Relaxed structures from a DFT study of interstitial O near the interface of amorphous SiO2 on amorphous InGaZnO4

They can include metastable forms and reference structures, such as a clean host or a free molecule. Learned potentials proposed many of the starting structures, and made any amorphous part.

A periodic cell (Ga20In20O151Si35Zn20, charge +2, net moment 2 μB), relaxed in r2SCAN:
246
Lattice="11 0 0 0 11 0 0 0 26.3236" pbc="T T T"
O 7.695 10.095 0.126
Si 9.359 10.107 0.088
O 4.682 10.25 0.16
O 6.672 1.871 0.409
Zn 0.433 5.733 0.47
O 1.611 7.365 0.533
O 9.895 0.58 0.585
Zn 8.706 2.155 0.614
O 1.921 2.329 0.618
O 4.565 3.668 0.638
Ga 6.248 0.125 0.748
O 1.949 10.259 0.724
O 9.544 6.037 0.863
In 5.485 5.792 1.024
O 6.621 7.606 1.114
O 10.035 9.034 1.112
In 0.81 0.777 1.571
Zn 2.792 3.654 1.789
In 8.635 7.58 1.795
Ga 1.034 8.622 1.887
O 0.999 4.676 2.108
O 8.98 3.229 2.189
O 6.155 10.701 2.513
O 7.278 5.631 2.646
O 4.248 5.496 2.652
Zn 4.628 9.41 2.68
O 2.78 8.529 2.828
Ga 10.628 3.623 2.86
O 0.044 7.43 3.05
O 0.667 10.213 3.098
O 0.424 1.998 3.21
O 5.92 2.709 3.219
O 3.606 0.02 3.36
Zn 7.794 2.581 3.536
O 3.212 3.112 3.643
O 8.234 8.558 3.588
Ga 4.847 4.109 3.727
Zn 0.9 5.846 3.799
Zn 3.691 7.034 3.752
Zn 7.585 10.315 3.822
O 6.829 5.302 3.852
In 5.196 1.012 4.129
Ga 2.267 10.026 4.069
O 8.584 0.917 4.236
O 5.18 8.225 4.317
O 10.396 4.513 4.515
In 10.663 0.677 4.692
In 10.012 8.15 4.723
O 2.421 6.17 4.944
Zn 6.876 7.595 4.93
Ga 2.635 2.245 5.151
O 1.748 0.646 5.376
O 6.368 10.789 5.379
O 4.835 4.671 5.492
In 8.47 4.905 5.498
O 7.341 3.169 5.586
O 8.511 6.914 5.624
O 2.573 9.097 5.641
O 10.399 9.884 5.713
O 4.316 1.863 5.919
Zn 5.058 9.304 6.02
O 0.171 7.047 6.141
O 10.121 1.925 6.335
Ga 3.204 5.033 6.308
In 7.967 1.224 6.385
O 1.947 3.565 6.361
Zn 10.956 3.694 6.383
Ga 1.908 7.57 6.454
Ga 5.705 3.561 6.752
O 6.295 8.002 7.012
In 2.077 10.521 7.241
O 9.54 4.834 7.342
O 3.035 6.458 7.425
O 6.208 1.887 7.634
Ga 10.148 6.638 7.635
Zn 10.093 9.844 7.627
O 4.28 10.177 7.572
Ga 4.592 0.996 7.707
O 6.69 4.934 7.684
O 8.219 10.622 7.702
O 4.085 3.943 7.915
Ga 7.564 8.919 7.961
O 9.248 8.13 8.228
O 1.585 8.643 8.159
O 2.826 1.288 8.274
Zn 10.408 1.675 8.344
O 0.389 0.029 8.411
Ga 2.441 3.082 8.41
Zn 5.776 6.655 8.409
O 8.555 2.267 8.544
Ga 8.009 4.054 8.676
O 0.599 3.257 8.761
O 0.441 6.141 8.877
In 2.345 7.006 9.39
Ga 6.937 1.466 9.461
O 4.402 7.669 9.486
O 5.142 0.72 9.696
Ga 10.83 4.634 9.744
O 6.887 9.088 9.679
Zn 4.878 4.145 9.819
In 4.815 9.635 9.791
Zn 0.947 9.645 9.937
O 6.655 3.304 10.008
O 8.993 4.963 9.962
O 3.163 3.087 10.236
O 6.321 6.146 10.416
O 3.541 5.596 10.56
O 2.872 10.125 10.712
O 10.296 10.349 10.724
In 3.083 1.144 10.814
O 7.738 0.764 11.008
In 8.4 9.586 10.98
O 1.42 8.045 11.096
Ga 7.97 5.936 11.21
Ga 4.806 6.787 11.299
O 9.861 2.646 11.41
O 0.622 4.992 11.361
Zn 2.481 4.307 11.567
Ga 10.504 0.928 11.669
O 8.993 7.384 11.673
In 7.843 2.787 11.848
O 1.243 1.51 11.871
O 4.79 8.548 12.044
In 0.197 6.914 12.352
O 5.748 2.631 12.51
O 7.617 4.757 12.587
Zn 10.841 3.822 12.714
In 2.709 8.981 12.717
O 3.613 1.095 12.919
O 7.576 9.465 12.898
O 4.562 5.818 13.072
O 9.921 0.077 13.284
O 2.194 6.968 13.437
Si 5.061 1.487 13.49
O 2.431 4.266 13.462
Zn 7.906 0.264 13.592
O 10.268 5.513 13.629
Zn 8.549 7.9 13.615
Ga 5.757 9.178 13.577
O 5.918 0.147 13.673
O 10.463 8.436 13.652
In 5.971 4.421 13.85
O 1.361 10.293 13.797
In 1.753 1.548 13.931
Si 3.097 5.688 13.91
O 8.229 2.135 13.963
Si 10.795 9.944 14.1
O 10.897 2.607 14.197
O 6.621 7.739 14.455
O 4.05 9.245 14.512
O 5.087 2.62 14.674
Si 9.458 2.551 14.97
Si 9.79 5.466 15.173
O 8.68 6.67 15.381
O 9.104 4.043 15.492
O 3.476 5.68 15.487
O 6.411 5.276 15.583
O 10.279 10.08 15.634
Si 7.029 6.73 15.673
O 2.423 1.869 15.777
O 0.058 5.683 16.123
Si 4.033 9.636 16.114
O 9.615 1.556 16.222
O 5.325 10.591 16.291
O 7.841 10.719 16.533
O 2.709 10.407 16.614
Si 9.435 0.008 16.657
O 4.397 3.687 16.993
Si 3.606 5.088 16.998
Si 2.504 0.964 17.096
O 6.701 7.357 17.116
O 4.262 8.368 17.065
Si 6.457 0.156 17.282
O 6.27 1.763 17.391
O 2.103 4.904 17.593
Si 0.59 5.48 17.626
Si 5.279 7.438 17.91
O 1.176 1.098 17.998
O 3.757 1.401 18.041
Si 4.933 2.513 17.954
O 4.485 6.037 17.985
O 9.947 10.745 18.153
O 0.581 6.961 18.279
O 10.592 4.512 18.465
O 6.371 10.519 18.764
Si 10.943 0.743 18.964
O 10.04 2.048 19.287
O 5.308 3.116 19.41
O 5.702 8.042 19.358
Si 10.31 3.563 19.748
Si 1.105 7.366 19.737
O 2.584 8.031 19.655
Si 5.809 9.568 19.939
O 0.477 0.054 20.312
O 3.083 4.12 20.372
O 0.114 8.437 20.433
O 4.288 9.908 20.391
O 1.203 6.035 20.644
O 0.623 3.498 20.681
Si 4.647 3.877 20.658
O 9.061 4.11 20.658
O 5.29 5.348 20.905
Si 3.289 8.76 20.928
Si 1.723 4.581 21.088
O 6.689 9.733 21.278
Si 0.598 9.757 21.254
O 4.016 7.606 21.819
O 2.119 9.502 21.763
O 4.822 3.003 22.011
Si 5.011 6.371 22.125
Si 8.735 3.971 22.236
O 7.396 3.123 22.521
O 6.459 6.973 22.49
O 10.709 9.972 22.562
O 1.919 4.636 22.685
O 5.993 0.846 22.79
Si 6.669 10.38 22.782
O 8.891 8.091 22.903
Si 5.991 2.437 22.97
O 10.035 3.338 22.956
O 8.55 5.427 23.012
O 8.232 10.641 23.15
Si 7.864 6.902 23.243
O 4.375 5.488 23.364
Si 9.405 9.57 23.377
Si 2.919 4.956 23.892
O 5.97 9.428 23.869
O 5.653 2.806 24.522
Si 10.503 3.322 24.505
O 0.672 2.209 24.668
O 2.928 3.571 24.773
O 2.344 6.215 24.753
O 7.596 6.923 24.854
O 9.813 9.63 24.943
O 2.924 0.788 25.098
O 10.865 4.796 25.113
O 2.884 8.959 25.069
Si 2.163 2.237 25.321
O 9.091 3.048 25.311
In 8.661 5.179 25.57
In 6.129 8.417 25.588
Si 2.796 7.447 25.704
Si 3.109 10.36 25.893
Si 5.839 3.169 26.086
O 6.787 4.509 26.237
O 4.35 7.159 26.151

A periodic cell (Ga20In20O151Si35Zn20, charge +2), relaxed in r2SCAN:
246
Lattice="11 0 0 0 11 0 0 0 26.3236" pbc="T T T"
O 7.671 10.089 0.13
Si 9.333 10.086 0.111
O 4.676 10.243 0.164
O 6.665 1.872 0.421
Zn 0.44 5.726 0.45
O 1.613 7.364 0.541
O 9.875 0.566 0.584
Zn 8.697 2.148 0.605
O 1.922 2.323 0.606
O 4.561 3.675 0.64
Ga 6.236 0.126 0.748
O 1.938 10.252 0.716
O 9.553 6.037 0.836
In 5.513 5.791 1.052
O 6.621 7.615 1.135
O 10.003 9.03 1.154
In 0.798 0.775 1.55
Zn 2.791 3.647 1.778
In 8.631 7.535 1.827
Ga 1.029 8.62 1.89
O 1.002 4.68 2.101
O 8.978 3.232 2.175
O 6.158 10.711 2.516
O 4.25 5.509 2.658
O 7.324 5.631 2.666
Zn 4.634 9.411 2.675
Ga 10.626 3.634 2.848
O 2.782 8.536 2.827
O 0.038 7.428 3.056
O 0.668 10.216 3.092
O 0.413 2.002 3.184
O 5.924 2.752 3.219
O 3.622 0.019 3.358
Zn 7.797 2.602 3.532
O 3.206 3.113 3.637
O 8.214 8.536 3.618
Ga 4.826 4.125 3.736
Zn 0.902 5.845 3.797
Zn 3.682 7.042 3.753
Zn 7.587 10.308 3.823
O 6.825 5.482 3.914
In 5.205 1.034 4.114
Ga 2.27 10.04 4.063
O 8.585 0.922 4.222
O 5.189 8.217 4.319
O 10.386 4.519 4.505
In 10.668 0.684 4.671
In 10.017 8.165 4.726
O 2.418 6.172 4.947
Zn 6.87 7.531 4.926
Ga 2.64 2.251 5.155
O 1.75 0.649 5.359
O 6.371 10.8 5.365
O 4.83 4.678 5.498
In 8.459 4.912 5.516
O 7.348 3.173 5.56
O 2.557 9.103 5.632
O 8.528 6.926 5.659
O 10.376 9.905 5.71
O 4.324 1.874 5.903
Zn 5.086 9.316 6.008
O 0.174 7.069 6.14
O 10.147 1.923 6.324
Ga 3.201 5.034 6.322
In 7.983 1.228 6.37
O 1.949 3.572 6.355
Zn 10.965 3.703 6.363
Ga 1.914 7.575 6.451
Ga 5.698 3.562 6.751
O 6.312 7.984 6.989
In 2.078 10.523 7.234
O 9.569 4.843 7.333
O 3.036 6.469 7.425
O 6.21 1.877 7.594
O 6.72 4.944 7.639
Ga 10.154 6.654 7.631
Zn 10.079 9.863 7.622
O 4.286 10.162 7.552
Ga 4.591 0.982 7.697
O 8.195 10.624 7.703
O 4.094 3.952 7.925
Ga 7.565 8.908 7.963
O 2.822 1.288 8.218
O 9.261 8.146 8.23
O 1.595 8.659 8.17
Zn 10.424 1.692 8.348
O 0.378 0.029 8.42
Ga 2.46 3.07 8.429
Zn 5.782 6.635 8.416
O 8.569 2.269 8.481
Ga 8.006 4.048 8.673
O 0.617 3.263 8.772
O 0.453 6.161 8.869
Ga 6.945 1.444 9.391
In 2.36 7.016 9.395
O 4.423 7.647 9.482
O 5.142 0.706 9.655
Ga 10.83 4.659 9.714
O 6.9 9.044 9.684
In 4.825 9.618 9.795
O 6.68 3.285 9.938
Zn 4.897 4.119 9.865
O 8.996 4.963 9.949
Zn 0.969 9.659 9.946
O 3.187 3.064 10.242
O 6.298 6.074 10.432
O 3.505 5.592 10.58
O 2.888 10.139 10.709
O 10.357 10.363 10.791
O 7.742 0.701 10.896
In 3.149 1.146 10.926
In 8.431 9.601 10.971
O 1.42 8.046 11.092
Ga 7.954 5.88 11.241
Ga 4.801 6.739 11.337
O 9.804 2.571 11.401
O 0.572 4.981 11.369
Zn 2.412 4.29 11.531
O 8.97 7.351 11.673
Ga 10.593 0.928 11.779
In 7.774 2.683 11.831
O 1.291 1.626 11.924
O 4.786 8.52 12.037
O 5.738 2.529 12.366
In 0.19 6.925 12.362
Zn 10.606 3.861 12.647
O 7.629 4.668 12.594
In 2.712 8.967 12.737
O 7.606 9.48 12.893
O 3.623 1.103 13.008
O 4.584 5.728 13.078
O 9.92 0.071 13.338
O 2.211 6.883 13.39
Si 5.111 1.527 13.518
O 2.468 4.175 13.457
O 10.234 5.533 13.639
Zn 8.54 7.892 13.607
Ga 5.76 9.192 13.554
O 5.943 0.135 13.652
Zn 7.921 0.223 13.733
O 10.436 8.424 13.669
O 1.372 10.23 13.733
In 5.973 4.248 13.896
Si 3.127 5.629 13.903
In 1.907 2.013 13.953
O 8.217 2.112 14.002
O 10.858 2.679 14.143
Si 10.837 9.929 14.114
O 6.628 7.721 14.381
O 4.074 9.222 14.507
O 5.091 2.548 14.752
Si 9.462 2.562 14.979
Si 9.761 5.473 15.189
O 8.652 6.674 15.4
O 9.08 4.047 15.51
O 3.438 5.642 15.487
O 6.379 5.282 15.555
Si 6.993 6.73 15.633
O 10.335 10.068 15.659
O 2.185 2.034 15.917
O 0.038 5.693 16.128
Si 4.036 9.689 16.088
O 9.694 1.565 16.218
O 5.366 10.589 16.27
O 2.719 10.519 16.492
O 7.877 10.765 16.471
Si 9.48 0.018 16.65
Si 3.584 5.102 17.018
O 6.627 7.417 17.039
Si 2.467 1.015 17.113
O 4.401 3.728 17.06
O 4.194 8.452 17.098
Si 6.49 0.174 17.255
O 6.296 1.775 17.398
O 2.08 4.925 17.614
Si 0.57 5.501 17.634
Si 5.236 7.494 17.882
O 3.771 1.407 18.006
Si 4.95 2.517 17.952
O 4.442 6.099 17.97
O 1.217 1.013 18.129
O 9.926 10.756 18.166
O 0.564 6.984 18.283
O 10.565 4.538 18.471
O 6.426 10.519 18.735
Si 10.913 0.733 19.016
O 10.03 2.065 19.282
O 5.713 8.06 19.331
O 5.324 3.072 19.433
O 2.588 8.069 19.633
Si 10.293 3.579 19.748
Si 1.123 7.379 19.732
Si 5.839 9.584 19.912
O 0.355 0.058 20.403
O 3.078 4.059 20.374
O 4.317 9.934 20.363
O 0.132 8.426 20.465
O 1.26 6.038 20.617
O 0.604 3.517 20.681
Si 4.646 3.846 20.662
O 9.046 4.12 20.665
O 5.259 5.334 20.89
Si 3.308 8.792 20.898
Si 1.731 4.574 21.078
Si 0.598 9.745 21.295
O 6.708 9.742 21.262
O 2.148 9.546 21.738
O 4.026 7.625 21.787
O 4.824 2.993 22.031
Si 4.999 6.373 22.099
Si 8.732 3.962 22.242
O 7.398 3.11 22.527
O 6.46 6.951 22.457
O 10.763 9.892 22.648
O 1.916 4.645 22.678
O 6.015 0.833 22.81
Si 6.696 10.369 22.773
O 8.885 8.063 22.913
Si 5.996 2.426 22.981
O 10.036 3.326 22.951
O 8.541 5.408 23.042
O 8.264 10.621 23.136
Si 7.843 6.886 23.244
O 4.364 5.506 23.352
Si 9.414 9.531 23.402
Si 2.919 4.953 23.885
O 6.002 9.405 23.856
O 5.659 2.804 24.532
Si 10.506 3.308 24.498
O 0.673 2.193 24.659
O 2.932 3.559 24.755
O 2.349 6.196 24.776
O 7.558 6.907 24.853
O 9.781 9.577 24.978
O 2.926 0.777 25.091
O 10.872 4.78 25.104
O 2.89 8.945 25.071
Si 2.167 2.228 25.308
O 9.094 3.038 25.305
In 8.661 5.171 25.551
In 6.125 8.413 25.591
Si 2.804 7.436 25.716
Si 3.104 10.351 25.889
Si 5.837 3.171 26.094
O 4.358 7.151 26.168
O 6.795 4.503 26.253

A periodic cell (Ga20In20O151Si35Zn20), relaxed in r2SCAN:
246
Lattice="11 0 0 0 11 0 0 0 26.3236" pbc="T T T"
O 7.692 10.147 0.096
Si 9.345 10.058 0.136
O 4.707 10.279 0.123
O 6.703 1.889 0.402
Zn 0.455 5.727 0.486
O 1.61 7.378 0.546
O 9.935 0.535 0.565
Zn 8.737 2.1 0.569
O 1.937 2.355 0.616
O 4.567 3.633 0.648
Ga 6.258 0.149 0.75
O 1.966 10.284 0.71
O 9.572 6.048 0.839
O 6.648 7.726 1.122
In 5.655 5.86 1.178
O 9.968 8.995 1.192
In 0.837 0.791 1.573
Zn 2.866 3.678 1.808
In 8.6 7.459 1.929
Ga 0.993 8.602 1.922
O 9.065 3.145 2.138
O 1.036 4.69 2.122
O 6.16 10.747 2.511
O 4.253 5.511 2.648
O 7.385 5.628 2.684
Zn 4.65 9.425 2.713
Ga 10.667 3.622 2.845
O 2.749 8.54 2.826
O 0.003 7.414 3.077
O 0.661 10.22 3.086
O 0.492 2.012 3.224
O 5.977 2.783 3.201
O 3.612 0.034 3.33
Zn 7.841 2.598 3.496
O 3.313 3.11 3.641
O 8.2 8.534 3.686
Ga 4.953 4.202 3.762
Zn 3.683 7.055 3.751
Zn 7.556 10.306 3.844
Zn 0.876 5.851 3.85
O 6.758 5.558 4.029
In 5.178 1.096 4.085
Ga 2.273 10.044 4.058
O 8.603 0.904 4.21
O 5.157 8.266 4.298
O 10.358 4.512 4.486
In 10.673 0.681 4.679
In 10.008 8.176 4.763
O 2.433 6.17 4.939
Zn 6.854 7.469 4.91
Ga 2.634 2.275 5.129
O 1.767 0.656 5.342
O 6.333 10.847 5.345
In 8.389 4.925 5.435
O 4.814 4.679 5.535
O 7.326 3.14 5.583
O 2.553 9.107 5.627
O 10.482 9.894 5.738
O 8.595 6.93 5.785
O 4.311 1.888 5.909
Zn 5.085 9.328 5.988
O 0.205 7.038 6.112
O 10.14 1.905 6.324
O 1.912 3.577 6.323
Zn 10.918 3.692 6.345
Ga 3.173 5.025 6.319
In 7.968 1.229 6.366
Ga 1.918 7.585 6.466
Ga 5.677 3.538 6.756
O 6.267 7.962 6.973
In 2.03 10.527 7.214
O 9.505 4.794 7.303
O 3.034 6.458 7.43
Ga 10.055 6.635 7.523
O 4.269 10.158 7.545
O 6.176 1.854 7.614
Zn 10.068 9.848 7.639
O 8.19 10.574 7.622
Ga 4.551 0.98 7.681
O 6.67 4.931 7.652
O 4.05 3.933 7.934
Ga 7.546 8.87 7.924
O 2.785 1.282 8.199
O 1.601 8.657 8.161
O 9.244 8.135 8.25
O 0.359 0.024 8.432
Zn 10.401 1.684 8.354
Ga 2.429 3.055 8.44
Zn 5.726 6.621 8.389
O 8.536 2.242 8.47
Ga 7.998 4.035 8.629
O 0.593 3.265 8.77
O 0.395 6.172 8.797
Ga 6.89 1.455 9.397
In 2.311 6.997 9.386
O 4.384 7.637 9.489
O 6.866 9.052 9.641
O 5.083 0.707 9.67
Ga 10.803 4.687 9.673
In 4.788 9.614 9.748
O 6.657 3.294 9.928
Zn 4.87 4.109 9.859
O 8.969 4.932 9.938
Zn 0.959 9.668 9.953
O 3.158 3.049 10.25
O 6.279 6.08 10.43
O 3.478 5.581 10.578
O 2.871 10.131 10.727
O 10.336 10.346 10.815
O 7.7 0.696 10.874
In 8.394 9.625 10.917
In 3.161 1.137 10.958
O 1.402 8.026 11.085
Ga 7.934 5.858 11.226
O 0.548 4.985 11.338
Ga 4.779 6.737 11.319
O 9.777 2.543 11.409
Zn 2.379 4.281 11.526
O 8.969 7.317 11.659
Ga 10.581 0.914 11.789
In 7.743 2.674 11.811
O 1.281 1.609 11.939
O 4.768 8.506 12.04
O 5.713 2.518 12.348
In 0.156 6.92 12.341
Zn 10.576 3.851 12.617
O 7.615 4.657 12.591
In 2.701 8.948 12.721
O 7.585 9.475 12.835
O 3.609 1.114 13.042
O 4.573 5.726 13.077
O 9.929 0.07 13.368
O 2.193 6.877 13.392
Si 5.111 1.542 13.531
O 2.456 4.176 13.457
Ga 5.761 9.202 13.527
O 5.932 0.138 13.647
O 10.231 5.519 13.639
Zn 8.52 7.896 13.559
Zn 7.912 0.223 13.676
O 10.415 8.408 13.676
O 1.373 10.187 13.747
In 5.959 4.226 13.897
Si 3.118 5.63 13.894
In 1.899 2.03 13.964
O 8.214 2.11 13.998
O 10.856 2.692 14.141
Si 10.834 9.909 14.118
O 6.639 7.755 14.397
O 4.078 9.22 14.507
O 5.101 2.535 14.78
Si 9.459 2.556 14.966
Si 9.754 5.463 15.182
O 8.651 6.66 15.41
O 9.081 4.037 15.523
O 6.358 5.301 15.542
O 3.422 5.646 15.485
Si 6.995 6.736 15.623
O 10.349 10.047 15.676
O 2.13 2.035 15.939
O 0.035 5.689 16.125
Si 4.047 9.698 16.074
O 9.7 1.557 16.211
O 5.372 10.602 16.273
O 2.731 10.525 16.49
O 7.887 10.757 16.494
Si 9.491 0.013 16.644
Si 3.588 5.116 17.012
O 6.641 7.414 17.045
Si 2.469 1.018 17.111
O 4.401 3.745 17.073
O 4.208 8.47 17.1
Si 6.498 0.184 17.252
O 6.313 1.785 17.403
O 2.087 4.941 17.624
Si 0.573 5.505 17.624
Si 4.958 2.523 17.94
Si 5.248 7.506 17.874
O 3.783 1.413 17.994
O 4.441 6.117 17.968
O 1.254 0.979 18.177
O 9.939 10.758 18.167
O 0.56 6.989 18.28
O 10.578 4.542 18.475
O 6.426 10.535 18.737
Si 10.925 0.722 19.024
O 10.056 2.065 19.283
O 5.721 8.072 19.329
O 5.333 3.067 19.429
O 2.591 8.086 19.619
Si 10.313 3.579 19.748
Si 1.133 7.381 19.724
Si 5.849 9.595 19.911
O 0.323 0.048 20.429
O 3.095 4.045 20.395
O 4.327 9.94 20.369
O 0.14 8.416 20.472
O 1.292 6.041 20.604
O 0.622 3.526 20.685
Si 4.667 3.837 20.665
O 9.063 4.116 20.661
O 5.273 5.33 20.88
Si 3.317 8.795 20.89
Si 1.75 4.58 21.088
Si 0.599 9.734 21.309
O 6.726 9.764 21.254
O 2.156 9.546 21.731
O 4.033 7.62 21.767
O 4.86 2.985 22.03
Si 5.012 6.372 22.089
Si 8.755 3.963 22.242
O 6.473 6.951 22.436
O 7.432 3.092 22.517
O 1.926 4.675 22.686
O 10.784 9.858 22.675
O 6.045 0.834 22.84
Si 6.721 10.366 22.778
O 10.068 3.344 22.946
O 8.892 8.05 22.909
Si 6.027 2.43 22.999
O 8.546 5.407 23.02
O 8.292 10.605 23.142
Si 7.845 6.877 23.248
O 4.376 5.509 23.337
Si 9.428 9.503 23.428
O 6.02 9.38 23.829
Si 2.934 4.975 23.898
O 5.694 2.841 24.534
Si 10.528 3.33 24.5
O 0.696 2.216 24.66
O 2.949 3.575 24.75
O 2.38 6.221 24.782
O 7.554 6.894 24.847
O 9.79 9.526 25
O 2.939 0.799 25.083
O 10.891 4.798 25.108
O 2.92 8.951 25.088
Si 2.186 2.25 25.325
O 9.109 3.048 25.288
In 8.669 5.173 25.584
In 6.115 8.436 25.596
Si 2.834 7.446 25.755
Si 3.125 10.373 25.89
Si 5.85 3.192 26.114
O 4.377 7.15 26.217
O 6.795 4.533 26.267

A periodic cell (Ga20In20O151Si35Zn20, charge -1, net moment 1 μB), relaxed in r2SCAN:
246
Lattice="11 0 0 0 11 0 0 0 26.3236" pbc="T T T"
Si 8.99 9.995 0.138
O 6.665 2.029 0.341
O 4.602 3.732 0.518
O 1.629 7.494 0.507
Ga 6.169 0.302 0.648
Zn 0.43 5.88 0.643
Zn 8.776 2.067 0.713
In 5.33 5.798 0.713
O 9.496 0.364 0.776
O 2.154 2.476 0.79
O 2.042 10.364 0.829
O 9.615 6.45 1.046
O 9.269 8.818 1.223
O 6.009 8.04 1.319
O 7.207 5.53 1.496
Zn 3.099 3.883 1.97
Ga 1.356 8.706 1.975
In 7.924 7.393 2.072
O 9.176 3.303 2.182
O 1.136 4.769 2.184
In 2.036 0.983 2.253
O 6.235 10.918 2.432
O 4.384 5.431 2.635
Zn 4.974 9.241 2.566
O 3.017 8.464 2.839
Ga 10.822 3.615 2.892
O 0.321 7.559 3.095
O 6.155 2.915 3.182
O 0.952 10.229 3.187
O 3.724 10.923 3.251
O 0.571 2.022 3.354
O 3.255 2.536 3.438
Zn 8.003 2.557 3.506
Ga 5.735 4.628 3.679
Zn 3.9 6.989 3.786
O 8.181 8.536 3.81
Zn 7.587 10.354 3.778
Zn 0.987 5.92 3.903
In 5.195 1.239 3.959
O 7.115 5.763 4.143
O 8.715 0.882 4.218
Ga 2.524 9.857 4.154
O 5.289 8.266 4.358
O 10.507 4.56 4.524
In 10.791 0.608 4.671
In 10.11 8.174 4.664
O 2.594 6.163 4.95
Zn 6.959 7.478 5.133
Ga 2.713 2.229 5.181
O 6.356 10.944 5.257
O 1.912 0.571 5.401
O 4.901 4.563 5.388
In 8.548 4.973 5.449
O 7.468 3.162 5.591
O 2.797 9.038 5.731
O 10.542 9.853 5.733
O 4.409 1.888 5.907
O 8.818 6.994 5.94
Zn 5.197 9.407 5.97
O 0.354 7.055 6.074
In 8.043 1.214 6.331
O 10.248 1.869 6.321
O 2.017 3.575 6.295
Zn 0.006 3.667 6.334
Ga 3.336 4.996 6.279
Ga 2.06 7.528 6.488
Ga 5.795 3.521 6.675
O 6.353 7.979 7.031
O 9.607 4.785 7.334
In 2.148 10.507 7.26
O 3.173 6.399 7.455
Ga 10.131 6.7 7.462
O 6.28 1.857 7.605
O 6.724 4.932 7.642
Zn 10.135 9.864 7.619
O 4.393 10.184 7.573
O 8.241 10.577 7.62
Ga 4.646 1.011 7.677
O 4.154 3.916 7.892
Ga 7.652 8.863 7.979
O 2.876 1.293 8.221
O 1.706 8.641 8.169
Zn 10.493 1.684 8.334
O 9.358 8.175 8.348
O 0.445 0.012 8.437
Ga 2.515 3.077 8.415
Zn 5.741 6.609 8.381
O 8.63 2.239 8.481
Ga 8.075 4.034 8.599
O 0.68 3.282 8.754
O 0.464 6.201 8.762
Ga 6.993 1.443 9.385
In 2.368 6.992 9.391
O 4.438 7.652 9.506
Ga 10.848 4.717 9.616
O 5.169 0.725 9.682
O 6.927 9.046 9.674
In 4.858 9.632 9.743
Zn 4.957 4.113 9.828
O 6.737 3.285 9.918
O 9.014 4.94 9.933
Zn 1.006 9.661 9.941
O 3.235 3.072 10.234
O 6.294 6.047 10.437
O 3.51 5.59 10.579
O 2.923 10.142 10.72
O 10.389 10.341 10.811
O 7.771 0.686 10.894
In 3.21 1.152 10.921
In 8.464 9.595 10.935
O 1.432 8.039 11.087
Ga 7.964 5.846 11.211
O 0.576 4.999 11.307
Ga 4.805 6.742 11.322
O 9.815 2.554 11.406
Zn 2.405 4.279 11.5
O 8.99 7.308 11.669
Ga 10.61 0.921 11.764
In 7.78 2.686 11.797
O 1.316 1.612 11.914
O 4.781 8.498 12.055
O 5.742 2.512 12.338
In 0.175 6.922 12.33
Zn 10.632 3.857 12.601
O 7.637 4.664 12.593
In 2.708 8.965 12.709
O 7.601 9.451 12.838
O 3.627 1.111 13.021
O 4.568 5.716 13.089
O 9.945 0.075 13.343
O 2.449 4.164 13.437
O 2.193 6.876 13.378
Si 5.127 1.533 13.515
Ga 5.761 9.202 13.531
O 5.944 0.126 13.631
Zn 7.923 0.222 13.598
O 10.271 5.516 13.646
Zn 8.528 7.88 13.573
O 10.428 8.412 13.668
O 1.376 10.201 13.767
In 5.961 4.212 13.871
Si 3.102 5.62 13.884
In 1.908 1.999 13.952
O 8.22 2.096 13.967
O 10.865 2.686 14.133
Si 10.83 9.916 14.114
O 6.61 7.753 14.403
O 4.054 9.244 14.496
O 5.112 2.521 14.768
Si 9.459 2.544 14.939
Si 9.737 5.448 15.169
O 8.623 6.645 15.371
O 9.055 4.022 15.484
O 6.335 5.279 15.525
O 3.346 5.641 15.485
Si 6.965 6.716 15.609
O 10.297 10.048 15.661
O 2.087 1.99 15.938
Si 4.011 9.696 16.07
O 9.679 1.555 16.195
O 10.964 5.668 16.177
O 5.324 10.616 16.269
O 2.694 10.5 16.534
O 7.842 10.777 16.512
Si 9.449 0.017 16.639
O 4.31 3.717 17.022
Si 3.502 5.093 17.004
O 6.607 7.367 17.041
Si 2.418 1.001 17.138
O 4.182 8.437 17.056
Si 6.446 0.188 17.261
O 6.251 1.787 17.435
O 2.009 4.917 17.641
Si 0.492 5.484 17.679
Si 5.198 7.463 17.847
Si 4.892 2.54 17.939
O 4.377 6.084 17.95
O 3.726 1.42 18.023
O 1.202 0.977 18.207
O 9.9 10.758 18.161
O 0.498 6.979 18.31
O 10.49 4.546 18.556
O 6.354 10.503 18.725
Si 10.861 0.722 19.047
O 9.977 2.059 19.299
O 5.649 8.025 19.3
O 5.262 3.179 19.387
O 2.521 8.052 19.665
Si 10.232 3.558 19.825
Si 1.05 7.373 19.763
Si 5.8 9.537 19.891
O 3.044 4.16 20.407
O 4.288 9.9 20.381
O 0.229 0.046 20.46
O 0.063 8.424 20.491
O 1.151 6.028 20.644
O 0.588 3.467 20.692
Si 4.618 3.921 20.655
O 9.028 4.061 20.808
O 5.258 5.389 20.938
Si 3.251 8.788 20.923
Si 1.661 4.574 21.105
O 6.735 9.623 21.193
Si 0.512 9.733 21.348
O 2.083 9.563 21.736
O 3.956 7.625 21.816
O 4.801 3.006 21.967
Si 4.933 6.384 22.179
Si 8.669 3.991 22.403
O 6.022 0.799 22.478
O 7.352 3.087 22.647
O 1.773 4.618 22.702
O 6.336 6.956 22.687
O 10.699 9.822 22.718
Si 6.652 10.326 22.676
Si 5.93 2.339 22.906
O 8.788 8.031 23.009
O 8.421 5.448 23.087
O 8.198 10.572 23.136
O 9.98 3.435 23.173
O 4.209 5.482 23.338
Si 7.749 6.875 23.448
Si 9.335 9.486 23.487
O 5.821 9.458 23.725
Si 2.748 5.042 23.897
O 5.412 2.426 24.445
O 2.149 6.392 24.598
Si 10.387 3.527 24.747
O 2.779 3.734 24.864
O 0.535 2.41 25.005
O 2.752 9.115 25.009
O 2.724 0.92 25.096
O 7.493 7.042 25.056
O 9.681 9.544 25.062
O 10.735 4.998 25.34
Si 2.08 2.386 25.494
O 8.998 3.219 25.549
O 6.51 4.562 25.455
Si 2.685 7.576 25.567
In 5.949 8.597 25.557
Si 5.776 3.179 25.846
O 4.247 7.196 25.876
Si 3.024 10.5 25.855
In 8.413 5.231 26.084
O 7.362 10.148 26.147
O 4.615 10.456 26.319
